Relaxed structures: Pnma MgB4(101) on Fd-3m Ge(100)

2 cells of MgB4(101) on 5 of Ge(100), with [010] along [01-3]; the film is strained by +2.2% and −2.7% in the plane and +0.5% along its normal. The learned potential PET-MAD placed the film on the substrate, for up to three pairs of terminations. DFT then relaxed up to 6 Å on each side of the interface, with the rest of the substrate held and the rest of the film rigid, and the same atoms of each slab alone.

The interface (160 B, 80 Ge, 10 H and 40 Mg atoms), relaxed in r2SCAN+rVV10:
290
Lattice="4.0008 8.0016 0 -8.0016 4.0008 0 0 0 60.48" pbc="T T F"
H -2.807 2.016 7.812
H -1.188 2.007 7.817
H -6.807 6.016 7.812
H -5.189 6.008 7.817
H -2.807 6.016 7.812
H -1.188 6.008 7.817
H 1.194 6.016 7.812
H 2.812 6.008 7.817
H -2.807 10.017 7.812
H -1.188 10.009 7.817
Ge -3.996 2.009 8.756
Ge 0.005 2.009 8.756
Ge -3.996 6.01 8.756
Ge 0.005 6.01 8.756
Ge -3.996 10.011 8.756
Ge 0.003 0.008 10.134
Ge -3.997 4.009 10.134
Ge 0.003 4.009 10.134
Ge -3.997 8.01 10.134
Ge 0.003 8.01 10.134
Ge -5.998 4.005 11.543
Ge -1.997 4.005 11.543
Ge 2.004 4.005 11.543
Ge -1.997 8.006 11.543
Ge 2.004 8.006 11.543
Ge -1.999 2.005 12.964
Ge -6 6.005 12.964
Ge -1.999 6.005 12.964
Ge 2.001 6.005 12.964
Ge -2 10.006 12.964
Ge -4.001 2 14.381
Ge 0 2 14.381
Ge -4.001 6.001 14.381
Ge 0 6.001 14.381
Ge -4.001 10.002 14.381
Ge 0 0 15.795
Ge -4.001 4.001 15.795
Ge 0 4.001 15.795
Ge -4.001 8.002 15.795
Ge 0 8.002 15.795
Ge -6.001 4.001 17.209
Ge -2 4.001 17.209
Ge 2 4.001 17.209
Ge -2 8.002 17.209
Ge 2 8.002 17.209
Ge -2 2 18.624
Ge -6.001 6.001 18.624
Ge -2 6.001 18.624
Ge 2 6.001 18.624
Ge -2 10.002 18.624
Ge -4.001 2 20.038
Ge 0 2 20.038
Ge -4.001 6.001 20.038
Ge 0 6.001 20.038
Ge -4.001 10.002 20.038
Ge 0 0 21.453
Ge -4.001 4.001 21.453
Ge 0 4.001 21.453
Ge -4.001 8.002 21.453
Ge 0 8.002 21.453
Ge -6.001 4.001 22.868
Ge -2 4.001 22.868
Ge 2 4.001 22.868
Ge -2 8.002 22.868
Ge 2 8.002 22.868
Ge -2 2 24.282
Ge -6.001 6.001 24.282
Ge -2 6.001 24.282
Ge 2 6.001 24.282
Ge -2 10.002 24.282
Ge 0.016 2.025 25.672
Ge -4.008 5.952 25.711
Ge -0.004 5.982 25.73
Ge -3.977 10.036 25.684
Ge -0.021 9.966 25.69
Ge -3.959 8.006 27.029
Ge -7.882 4.064 27.091
Ge -0.028 8.001 27.138
Ge -4.066 3.928 27.159
Ge 0.073 3.961 27.154
Ge -1.996 3.948 28.436
Ge 2.077 8.071 28.35
Ge -5.853 7.909 28.542
Ge -2.074 8.174 28.595
Ge -6.022 3.987 28.79
Ge 2.217 6.049 29.703
Ge -2.495 6.062 29.686
Ge -2.176 1.935 29.817
Ge -4.969 6.03 30.078
Ge -3.025 10.047 30.175
Mg 0.161 8.672 31.391
B -0.905 1.745 31.458
Mg -1.766 4.386 31.5
B 1.278 5.748 31.5
Mg -6.955 4.657 31.678
Mg -5.043 8.325 31.756
B -2.546 10.01 32.332
B -0.228 2.953 32.414
B 0.518 4.507 32.39
B -4.584 6 32.409
B 1.692 7.034 32.486
B 2.474 8.523 32.454
B -1.388 6.95 32.601
B -3.389 2.941 32.691
B 0.138 6.226 32.812
B -1.848 2.224 32.918
B -3.641 4.597 32.944
B -1.631 8.604 32.936
B -0.856 10.148 32.946
B -2.865 6.128 32.95
B -6.08 3.317 33.505
B -5.327 4.857 33.528
B -3.317 8.861 33.482
B -4.053 7.3 33.559
B 0.954 3.331 33.705
B 2.939 7.327 33.728
B -5.558 6.532 33.806
B -3.572 10.526 33.761
B -4.379 3.447 34.134
B 0.578 5.046 34.127
B -2.364 7.439 34.112
B -1.389 1.037 34.172
B -0.623 2.584 34.152
B 1.329 6.608 34.156
Mg 0.033 8.799 34.639
Mg -2.007 4.746 34.666
Mg -7.204 4.881 34.993
Mg -5.211 8.91 34.976
B 0.018 3.799 35.172
B 2.012 7.797 35.196
B -3.842 3.201 35.775
B -1.836 7.198 35.766
Mg -4.599 6.08 35.879
Mg -2.591 10.072 35.854
Mg -1.805 2.18 36.238
Mg 0.19 6.19 36.231
B 0.531 3.515 36.794
B -3.171 4.41 36.812
B -2.406 5.949 36.812
B 2.531 7.516 36.794
B -1.171 8.411 36.812
B -0.405 9.95 36.812
B -6.267 4.419 37.108
B -4.267 8.42 37.108
B -4.753 3.669 37.248
B -2.752 7.67 37.248
B -6.518 6.083 37.366
B -5.752 7.623 37.366
B -4.517 10.084 37.366
B -3.751 11.623 37.366
B -0.942 0.792 37.982
B -0.173 2.331 37.984
B 1.059 4.793 37.982
B 1.827 6.332 37.984
B -1.939 4.747 38.099
B 0.061 8.747 38.099
B -0.425 3.996 38.241
B 1.575 7.996 38.241
B -4.285 2.466 38.536
B -3.522 4.006 38.535
B -2.285 6.466 38.536
B -1.521 8.007 38.535
B -7.223 4.899 38.555
B -5.223 8.9 38.555
Mg -4.864 6.208 39.091
Mg -2.864 10.209 39.091
Mg -2.087 2.323 39.463
Mg -0.086 6.324 39.463
B -2.844 5.203 39.574
B -0.844 9.204 39.574
B -6.676 4.625 40.192
B -4.676 8.626 40.192
Mg 0.569 3.501 40.302
Mg 2.569 7.502 40.302
Mg -4.659 3.615 40.676
Mg -2.659 7.616 40.676
B -2.298 4.93 41.212
B -6 5.824 41.23
B -5.234 7.364 41.23
B -0.298 8.93 41.212
B -3.999 9.825 41.23
B -3.234 11.364 41.23
B -1.095 1.833 41.526
B 0.906 5.833 41.526
B 0.42 1.083 41.666
B 2.42 5.083 41.666
B -1.345 3.497 41.785
B -0.579 5.036 41.784
B 0.655 7.498 41.785
B 1.421 9.037 41.784
B -3.771 2.207 42.4
B -3.002 3.746 42.402
B -1.77 6.208 42.4
B -1.002 7.747 42.402
B -4.768 6.161 42.517
B -2.768 10.162 42.517
B -3.254 5.41 42.659
B -1.254 9.411 42.659
B -2.051 2.313 42.973
B -7.114 3.88 42.954
B -6.351 5.42 42.953
B -0.05 6.313 42.973
B -5.114 7.881 42.954
B -4.35 9.421 42.953
Mg 0.309 3.622 43.509
Mg 2.309 7.623 43.509
Mg -4.916 3.737 43.882
Mg -2.915 7.738 43.882
B -5.673 6.618 43.992
B -3.673 10.618 43.992
B -1.504 2.039 44.61
B 0.497 6.04 44.61
Mg -2.26 4.915 44.72
Mg -0.26 8.916 44.72
Mg 0.514 1.029 45.094
Mg 2.514 5.029 45.094
B -0.827 3.238 45.648
B -0.062 4.777 45.649
B -5.127 6.344 45.63
B 1.173 7.239 45.648
B 1.939 8.778 45.649
B -3.127 10.345 45.63
B -3.924 3.247 45.944
B -1.923 7.248 45.944
B -2.409 2.497 46.084
B -0.409 6.498 46.084
B -4.174 4.912 46.203
B -3.408 6.451 46.202
B -2.174 8.912 46.203
B -1.407 10.452 46.202
B -6.6 3.621 46.818
B -5.831 5.16 46.82
B -4.599 7.622 46.818
B -3.831 9.161 46.82
B 0.405 3.575 46.935
B 2.405 7.576 46.935
B -6.083 6.825 47.077
B -4.082 10.825 47.077
B -1.942 1.294 47.372
B -1.178 2.834 47.371
B -4.88 3.727 47.392
B 0.059 5.294 47.372
B 0.823 6.835 47.371
B -2.879 7.728 47.392
Mg -2.52 5.036 47.927
Mg -0.52 9.037 47.927
Mg 0.26 1.156 48.299
Mg 2.261 5.157 48.299
B -0.518 4.041 48.42
B 1.482 8.042 48.42
B -4.349 3.462 49.027
B -2.349 7.463 49.027
Mg -5.146 6.357 49.192
Mg -3.145 10.358 49.192
Mg -2.327 2.438 49.468
Mg -0.326 6.438 49.468
B -0.04 3.802 50.09
B -3.688 4.672 50.058
B -2.919 6.207 50.057
B 1.961 7.803 50.09
B -1.688 8.673 50.058
B -0.918 10.208 50.057
B -6.821 4.693 50.384
B -4.82 8.694 50.384
B -5.304 3.94 50.451
B -3.304 7.941 50.451
B 0.913 2.364 50.632
B 1.684 3.906 50.632
B 2.913 6.365 50.632
B 3.684 7.907 50.632
B -1.505 1.066 51.318
B -0.73 2.616 51.315
B 0.495 5.067 51.318
B 1.271 6.617 51.315
B -2.527 5.049 51.402
B -0.527 9.05 51.402
B -0.999 4.284 51.631
B 1.002 8.285 51.631
B 0.219 1.175 51.826
B -4.888 2.798 51.802
B -4.141 4.29 51.804
B 2.22 5.175 51.826
B -2.887 6.799 51.802
B -2.14 8.291 51.804
Mg -2.654 2.606 52.536
B -3.85 5.712 52.503
Mg -0.654 6.606 52.536
B -1.85 9.713 52.503
Mg -5.902 6.745 52.663
Mg -3.902 10.746 52.663

The strained slab of Pnma MgB4(101) alone (160 B and 40 Mg atoms), relaxed in r2SCAN+rVV10:
200
Lattice="4.0008 8.0016 0 -8.0016 4.0008 0 0 0 34.56" pbc="T T F"
Mg -6.387 4.422 6.635
Mg -4.39 8.387 6.632
Mg -1.722 4.637 6.814
Mg 0.278 8.64 6.817
B -0.469 1.516 6.936
B 1.533 5.517 6.93
B -4.574 6.061 7.534
B -2.569 10.065 7.531
B -0.201 2.956 7.609
B 0.541 4.439 7.609
B 1.797 6.957 7.608
B 2.539 8.438 7.609
B -3.333 2.943 7.724
B -1.333 6.945 7.723
B -1.794 2.176 8.005
B 0.205 6.176 8.006
B -3.602 4.615 8.083
B -2.831 6.155 8.086
B -1.601 8.617 8.084
B -0.83 10.155 8.088
B -6.013 3.313 8.732
B -5.242 4.861 8.722
B -4.01 7.314 8.735
B -3.242 8.864 8.718
B 0.987 3.288 8.907
B 2.986 7.287 8.905
B -5.492 6.522 9.009
B -3.493 10.523 9.008
B -1.406 1.021 9.34
B -0.638 2.561 9.339
B -4.264 3.412 9.269
B 0.595 5.022 9.341
B 1.362 6.561 9.339
B -2.264 7.414 9.268
Mg -2.013 4.785 9.892
Mg -0.014 8.785 9.893
Mg -7.152 4.861 10.138
Mg -5.15 8.865 10.137
B 0.016 3.772 10.356
B 2.016 7.772 10.355
B -3.78 3.172 10.948
B -1.781 7.172 10.947
Mg -4.576 6.073 11.087
Mg -2.576 10.074 11.087
Mg -1.778 2.166 11.443
Mg 0.223 6.166 11.442
B 0.563 3.496 11.976
B -3.139 4.391 11.994
B -2.374 5.93 11.994
B 2.563 7.497 11.976
B -1.139 8.392 11.994
B -0.374 9.931 11.994
B -6.236 4.4 12.29
B -4.235 8.401 12.29
B -4.721 3.65 12.429
B -2.721 7.651 12.429
B -6.486 6.065 12.548
B -5.72 7.604 12.548
B -4.486 10.065 12.548
B -3.72 11.605 12.548
B -0.91 0.773 13.163
B -0.142 2.313 13.166
B 1.09 4.774 13.163
B 1.859 6.313 13.166
B -1.907 4.728 13.281
B 0.093 8.729 13.281
B -0.393 3.977 13.423
B 1.607 7.978 13.423
B -4.254 2.447 13.717
B -3.49 3.987 13.717
B -7.192 4.88 13.737
B -2.253 6.447 13.717
B -1.489 7.988 13.717
B -5.191 8.881 13.737
Mg -4.832 6.189 14.273
Mg -2.832 10.19 14.273
Mg -2.055 2.304 14.645
Mg -0.055 6.305 14.645
B -2.813 5.184 14.756
B -0.812 9.185 14.756
B -6.645 4.606 15.374
B -4.644 8.607 15.374
Mg 0.601 3.482 15.484
Mg 2.601 7.483 15.484
Mg -4.628 3.596 15.858
Mg -2.627 7.597 15.858
B -2.266 4.911 16.394
B -5.968 5.806 16.412
B -5.203 7.345 16.412
B -0.266 8.911 16.394
B -3.968 9.806 16.412
B -3.202 11.345 16.412
B -1.063 1.814 16.708
B 0.937 5.814 16.708
B 0.452 1.064 16.848
B 2.452 5.064 16.848
B -1.313 3.478 16.966
B -0.547 5.017 16.966
B 0.687 7.479 16.966
B 1.453 9.018 16.966
B -3.739 2.188 17.582
B -2.971 3.727 17.584
B -1.739 6.189 17.582
B -0.97 7.728 17.584
B -4.736 6.142 17.699
B -2.736 10.143 17.699
B -3.222 5.391 17.841
B -1.222 9.392 17.841
B -7.083 3.861 18.136
B -6.319 5.401 18.135
B -5.082 7.862 18.136
B -4.318 9.402 18.135
B -2.019 2.294 18.155
B -0.019 6.295 18.155
Mg 0.34 3.603 18.691
Mg 2.341 7.604 18.691
Mg -4.884 3.718 19.063
Mg -2.884 7.719 19.063
B -5.641 6.599 19.174
B -3.641 10.6 19.174
B -1.472 2.02 19.792
B 0.529 6.021 19.792
Mg -2.228 4.896 19.902
Mg -0.228 8.897 19.902
Mg -7.456 5.011 20.276
Mg -5.456 9.011 20.276
B -0.796 3.219 20.83
B -0.03 4.758 20.83
B -5.095 6.325 20.812
B 1.205 7.22 20.83
B 1.97 8.759 20.83
B -3.095 10.326 20.812
B -3.892 3.228 21.126
B -1.892 7.229 21.126
B -2.377 2.478 21.266
B -0.377 6.479 21.266
B -4.142 4.893 21.384
B -3.376 6.432 21.384
B -2.142 8.893 21.384
B -1.376 10.433 21.384
B -6.568 3.602 22
B -5.8 5.141 22.002
B -4.567 7.603 22
B -3.799 9.142 22.002
B 0.436 3.556 22.117
B 2.437 7.557 22.117
B -6.051 6.806 22.259
B -4.051 10.806 22.259
B -1.91 1.275 22.554
B -1.146 2.815 22.553
B -4.848 3.708 22.573
B 0.09 5.275 22.554
B 0.854 6.816 22.553
B -2.847 7.709 22.573
Mg -2.489 5.017 23.109
Mg -0.488 9.018 23.109
Mg 0.292 1.138 23.481
Mg 2.293 5.138 23.481
B -0.486 4.022 23.601
B 1.514 8.023 23.601
B -4.318 3.443 24.209
B -2.317 7.444 24.209
Mg -5.114 6.338 24.374
Mg -3.114 10.339 24.374
Mg -2.295 2.419 24.65
Mg -0.294 6.42 24.65
B -3.657 4.653 25.239
B -2.887 6.188 25.239
B -1.656 8.654 25.239
B -0.887 10.189 25.239
B -0.008 3.784 25.271
B 1.993 7.784 25.271
B -5.272 3.921 25.633
B -6.789 4.675 25.566
B -3.272 7.922 25.633
B -4.788 8.675 25.566
B 0.945 2.345 25.814
B 1.715 3.887 25.813
B 2.945 6.346 25.814
B 3.716 7.888 25.813
B -1.473 1.047 26.5
B -0.698 2.597 26.497
B 0.527 5.048 26.5
B 1.303 6.598 26.497
B -2.495 5.03 26.584
B -0.495 9.031 26.584
B -0.967 4.266 26.813
B 1.034 8.266 26.813
B 0.251 1.156 27.007
B -4.856 2.779 26.984
B -4.109 4.271 26.986
B 2.251 5.156 27.007
B -2.855 6.78 26.984
B -2.109 8.272 26.986
Mg -2.623 2.587 27.718
B -3.818 5.693 27.685
Mg -0.622 6.587 27.718
B -1.818 9.694 27.685
Mg -5.87 6.726 27.845
Mg -3.87 10.727 27.845
